Relaxed structures from a DFT study of O2 on S's site in free-standing monolayer 1T-SnS2

They can include metastable forms and reference structures, such as a clean host or a free molecule. Learned potentials proposed many of the starting structures, and made any amorphous part.

A slab (O2S71Sn36, charge +1, net moment 1 μB), relaxed in rev-vdW-DF2:
109
Lattice="22.0974 0 0 -11.0487 19.1369 0 0 0 19" pbc="T T F"
S 20.22 1.085 7.647
S 1.963 1.067 7.655
S 0.012 4.368 7.663
S 16.496 1.087 7.816
S 3.717 4.278 7.807
S 18.401 4.293 7.787
S 5.554 1.053 7.914
S 7.38 4.245 7.927
S 14.713 4.266 7.901
S 5.535 7.447 7.911
S 9.212 7.429 7.944
S 12.887 7.441 7.941
S -1.856 7.507 7.857
S 1.863 7.501 7.858
S 16.561 7.473 7.909
S 9.215 1.053 7.99
S 12.887 1.05 7.98
S 11.049 4.241 7.956
S 7.363 10.612 7.958
S 11.05 10.607 7.957
S -3.695 10.675 7.963
S 0 10.679 7.952
S 3.69 10.663 7.958
S 14.726 10.654 7.971
S -5.542 13.846 8.004
S -1.846 13.85 8.009
S 1.852 13.849 8.013
S 5.536 13.839 8.012
S 9.202 13.765 7.964
S 12.869 13.833 7.993
S -7.4 17.001 7.966
S -3.692 17.016 8.009
S 0.01 17.018 8.027
S 3.716 17.007 8.022
S 7.443 16.993 8.028
S 10.956 16.996 7.985
Sn 0.066 0.219 9.055
Sn -1.74 3.215 9.14
Sn 1.776 3.205 9.15
Sn 18.37 0.114 9.167
Sn 16.601 3.235 9.314
Sn -3.665 6.386 9.33
Sn 0.004 6.421 9.276
Sn 3.666 6.366 9.342
Sn 3.681 0.025 9.351
Sn 5.496 3.199 9.363
Sn 9.2 3.189 9.448
Sn 12.9 3.194 9.431
Sn 7.358 6.364 9.413
Sn 11.053 6.365 9.434
Sn 14.743 6.384 9.402
Sn 5.506 9.538 9.43
Sn 9.205 9.532 9.443
Sn 12.904 9.546 9.442
Sn -5.521 9.576 9.435
Sn -1.843 9.592 9.415
Sn 1.839 9.583 9.412
Sn 7.36 0.012 9.47
Sn 11.051 0.009 9.496
Sn 14.738 0.012 9.454
Sn 7.342 12.687 9.469
Sn 11.066 12.69 9.453
Sn -3.69 12.775 9.485
Sn -0.004 12.773 9.483
Sn 3.681 12.758 9.485
Sn 14.722 12.77 9.477
Sn 9.206 15.785 9.467
Sn 5.537 15.944 9.527
Sn -5.54 15.962 9.49
Sn -1.847 15.959 9.508
Sn 1.845 15.955 9.515
Sn 12.846 15.983 9.459
O 0.019 2.181 9.912
O 9.32 18.883 10.483
S 18.558 2.14 10.696
S -1.774 5.235 10.735
S 1.772 5.234 10.741
S 3.528 2.154 10.762
S 16.625 5.303 10.843
S -9.421 18.263 10.787
S 7.308 2.149 10.914
S 11.062 2.145 10.946
S 14.82 2.15 10.877
S 5.477 5.3 10.861
S 9.197 5.313 10.918
S 12.92 5.311 10.909
S -3.661 8.47 10.88
S -0.002 8.476 10.856
S 3.651 8.453 10.883
S 7.351 8.477 10.915
S 11.055 8.485 10.925
S 14.75 8.484 10.917
S -1.845 11.688 10.948
S 1.839 11.682 10.948
S 9.211 11.659 10.937
S 12.896 11.664 10.95
S -5.598 18.118 10.927
S 5.694 18.149 10.881
S 5.508 11.642 10.951
S -5.533 11.697 10.953
S 7.35 14.791 10.984
S 11.09 14.812 10.975
S -7.414 14.939 10.958
S -3.703 14.9 10.981
S -0.001 14.891 10.989
S 3.697 14.892 10.995
S -1.855 18.093 10.98
S 1.885 18.097 10.979
S 9.406 17.544 11.353

A slab (O2S71Sn36), relaxed in rev-vdW-DF2:
109
Lattice="22.0974 0 0 -11.0487 19.1369 0 0 0 19" pbc="T T F"
S 1.927 1.056 7.82
S -0.016 4.305 7.816
S 5.573 1.072 7.892
S 9.229 1.075 7.933
S 3.717 4.284 7.854
S 7.394 4.272 7.924
S -1.861 7.449 7.946
S 1.849 7.46 7.905
S 5.546 7.463 7.93
S -3.687 17 7.944
S -0.013 17.005 7.943
S 20.262 0.959 8.033
S 12.894 1.074 7.956
S 16.565 1.061 7.968
S 18.437 4.226 7.967
S 11.075 4.268 7.967
S 14.76 4.252 7.992
S 16.582 7.438 7.996
S 9.233 7.466 7.973
S 12.907 7.457 8.001
S -3.697 10.628 7.992
S -0.015 10.626 7.954
S 3.681 10.628 7.952
S 7.381 10.646 7.987
S 14.73 10.646 8.024
S 11.061 10.662 8.029
S -5.54 13.814 8.003
S -1.86 13.809 7.965
S 1.826 13.807 7.953
S 5.512 13.798 7.977
S 9.216 13.838 8.04
S -7.376 16.98 7.972
S 3.653 16.998 7.951
S 7.314 16.959 7.987
S 12.874 13.858 8.06
S 11.004 17.092 8.16
Sn 1.813 3.207 9.271
Sn 3.753 0.016 9.372
Sn 7.391 0.007 9.409
Sn 11.045 0 9.429
Sn 0.172 0.211 9.444
Sn -1.722 3.14 9.392
Sn 5.524 3.209 9.375
Sn 9.218 3.201 9.428
Sn 0.01 6.379 9.369
Sn 3.688 6.374 9.379
Sn 7.377 6.389 9.423
Sn 1.838 9.561 9.423
Sn 5.521 9.562 9.441
Sn -0.011 12.75 9.44
Sn 3.665 12.743 9.446
Sn -1.849 15.946 9.433
Sn 1.818 15.939 9.432
Sn 3.646 19.125 9.445
Sn 7.275 19.112 9.445
Sn 12.909 3.195 9.46
Sn 16.62 3.185 9.478
Sn -3.657 6.341 9.451
Sn 11.062 6.386 9.464
Sn 14.749 6.375 9.478
Sn -5.518 9.559 9.491
Sn -1.843 9.56 9.454
Sn 9.215 9.578 9.482
Sn 12.898 9.575 9.502
Sn 7.344 12.748 9.49
Sn -7.37 12.774 9.515
Sn -3.688 12.756 9.474
Sn 11.055 12.776 9.544
Sn 5.479 15.926 9.454
Sn 9.165 15.921 9.527
Sn -5.521 15.957 9.458
Sn -9.211 15.999 9.553
O 0.118 2.236 10.155
S 3.635 2.167 10.814
S 1.828 5.261 10.827
S 7.352 2.142 10.883
S 11.05 2.127 10.92
S 14.755 2.115 10.937
S 18.52 2.123 10.924
S -1.753 5.241 10.889
S 5.521 5.318 10.877
S 9.206 5.318 10.923
S -3.654 8.467 10.949
S 0.011 8.475 10.902
S 3.67 8.471 10.899
S 7.359 8.498 10.932
S -1.837 11.685 10.941
S 1.828 11.675 10.923
S 5.496 11.666 10.946
S -3.678 14.896 10.94
S -0.015 14.88 10.921
S 3.643 14.867 10.931
S 5.419 18.048 10.947
S -5.485 18.112 10.902
S -1.841 18.083 10.91
S 1.806 18.071 10.923
S -9.081 18.215 10.932
S 12.901 5.313 10.954
S 16.605 5.304 10.958
S 11.051 8.503 10.969
S 14.745 8.496 10.977
S -5.513 11.693 10.978
S 9.192 11.698 10.986
S 12.9 11.696 11.007
S -7.348 14.921 10.992
S 7.284 14.851 10.988
S 11.05 14.911 11.033
S 8.811 17.941 11.175
O 10.112 18.865 11.184
